Relaxed surfaces of VB4 (Immm)

Miller indices refer to the conventional cell with roughly a = 4.8 Å, b = 5.5 Å, c = 2.9 Å. A slab's termination, or an adsorbate's site, needn't be the most stable one. Unless it was free, the lattice is the bulk crystal's, which may come from another functional.

A (101) slab (24 B and 6 V atoms), relaxed in r2SCAN:
30
Lattice="3.9646 0 0 0.0673 3.9641 0 0 0 27.9865" pbc="T T F"
B 1.98 0.803 7.503
B 0.837 1.966 7.503
V 0.017 0.017 7.783
B 3.206 1.919 8.174
B 1.973 3.173 8.174
B 3.712 0.995 9.787
B 1.058 3.695 9.787
V 2.98 2.93 10.266
B 2.167 0.882 10.739
B 0.918 2.152 10.739
B 3.966 2.652 12.258
B 2.719 3.92 12.258
V 1.913 1.88 12.744
B 3.816 1.103 13.235
B 1.167 3.797 13.235
B 2.903 1.606 14.752
B 1.655 2.875 14.752
V 0.842 0.828 15.242
B 2.753 0.056 15.729
B 0.102 2.752 15.729
B 1.836 0.556 17.248
B 0.588 1.827 17.248
V 3.806 3.742 17.721
B 3.007 1.713 18.2
B 1.764 2.977 18.2
B 3.513 0.789 19.812
B 0.849 3.499 19.812
V 2.737 2.691 20.204
B 1.918 0.742 20.483
B 0.774 1.905 20.483

A (110) slab (32 B and 8 V atoms), relaxed in r2SCAN with the first 16 atoms held:
40
Lattice="3.9646 0 0 1.8409 5.4009 0 0 0 29.1833" pbc="T T F"
B 1.99 0.783 12.366
B 4.893 3.483 12.366
V 3.897 1.533 12.895
V 2.835 4.233 12.895
B 1.84 2.283 13.424
B 4.743 4.983 13.424
B 0.182 0.071 14.592
B 3.085 2.772 14.592
B 0.678 1.826 14.854
B 3.581 4.526 14.854
B 1.923 2.315 16.022
B 4.825 5.016 16.022
V 0.927 0.365 16.551
V 3.83 3.065 16.551
B 2.835 1.115 17.08
B 1.773 3.815 17.08
B 4.678 4.949 7.323
B 2.994 4.838 7.376
B 1.979 0.857 8.111
B 1.005 1.959 8.949
B 3.871 4.614 8.915
V 3.974 0.071 9.175
V 2.915 2.679 9.223
B 4.842 3.45 9.792
B 1.946 0.746 9.98
B 2.109 3.945 10.935
B 3.225 1.277 10.966
B 0.707 0.276 11.224
B 3.633 2.997 11.205
B 3.061 4.341 18.228
B 4.066 1.584 18.257
B 1.681 0.669 18.526
B 4.472 3.297 18.485
B 1.832 3.813 19.387
B 2.874 1.114 19.818
V 0.853 1.95 20.204
V 3.754 4.53 20.244
B 2.767 2.66 20.566
B 5.709 5.337 20.563
B 1.741 3.807 21.144

A (010) slab (48 B and 12 V atoms), relaxed in r2SCAN:
60
Lattice="5.6542 0 0 2.6759 4.9809 0 0 0 30.2328" pbc="T T F"
B 0.531 0.937 7.275
B 5.241 2.518 7.274
B 3.686 2.882 7.602
B 2.792 4.375 7.602
V 5.247 4.828 8.026
V 1.437 2.552 8.144
B 0.757 0.476 9.05
B 3.286 1.955 9.077
B 4.942 2.934 9.051
B 7.44 4.463 9.076
B 3.568 0.445 9.953
B 6.157 1.993 10.03
B 4.636 4.464 9.99
B 2.088 2.94 10.114
V 4.131 2.452 10.939
V 8.279 4.972 10.939
B 3.602 0.465 11.807
B 6.158 1.994 11.812
B 4.648 4.47 11.799
B 2.14 2.972 11.864
B 0.785 0.475 12.803
B 3.32 1.974 12.827
B 4.955 2.96 12.804
B 7.477 4.484 12.83
V 6.955 2.468 13.713
V 5.454 4.956 13.701
B 0.758 0.456 14.58
B 3.292 1.966 14.606
B 4.928 2.948 14.581
B 7.454 4.462 14.608
B 3.585 0.456 15.61
B 6.12 1.966 15.584
B 2.101 2.948 15.608
B 4.627 4.462 15.581
V 4.128 2.468 16.477
V 8.281 4.956 16.488
B 3.612 0.475 17.387
B 6.148 1.974 17.363
B 2.128 2.96 17.386
B 4.65 4.484 17.36
B 4.967 2.972 18.326
B 0.775 0.465 18.383
B 3.331 1.994 18.378
B 7.475 4.47 18.39
V 6.958 2.452 19.251
V 5.452 4.972 19.25
B 4.915 2.94 20.076
B 0.741 0.445 20.237
B 3.33 1.993 20.159
B 7.463 4.464 20.199
B 3.584 0.476 21.14
B 6.113 1.955 21.113
B 2.115 2.934 21.139
B 4.613 4.463 21.113
V 4.265 2.552 22.046
V 8.074 4.828 22.164
B 6.513 2.882 22.587
B 5.619 4.375 22.588
B 3.358 0.937 22.915
B 2.414 2.518 22.916

A (001) slab (32 B and 8 V atoms), relaxed in r2SCAN:
40
Lattice="4.8529 0 0 0 5.559 0 0 0 24.716" pbc="T T F"
B 0.997 1.807 7.441
B 3.877 3.744 7.441
V 0.01 5.555 7.4
B 4.214 2.136 7.573
B 0.659 3.415 7.573
B 1.655 0.73 8.678
B 3.501 0.97 8.717
V 2.437 2.775 8.675
B 1.373 4.58 8.717
B 3.219 4.82 8.678
B 1.064 1.797 10.197
B 4.034 1.983 10.194
B 0.839 3.567 10.194
B 3.809 3.753 10.197
V 0.01 5.555 10.189
B 1.598 0.789 11.616
B 3.478 0.959 11.621
V 2.437 2.775 11.597
B 1.396 4.591 11.621
B 3.276 4.761 11.616
B 1.051 1.811 13.066
B 4.024 1.982 13.07
B 0.849 3.568 13.07
B 3.822 3.739 13.066
V 0.01 5.555 13.09
B 1.608 0.787 14.492
B 3.491 0.973 14.489
V 2.437 2.775 14.497
B 1.383 4.577 14.489
B 3.266 4.763 14.492
B 1.075 1.8 15.969
B 4.081 2.04 16.008
B 0.792 3.51 16.008
B 3.799 3.75 15.969
V 0.01 5.555 16.011
B 1.788 0.635 17.113
B 3.086 4.915 17.113
B 3.423 0.964 17.245
B 1.451 4.586 17.245
V 2.437 2.775 17.287
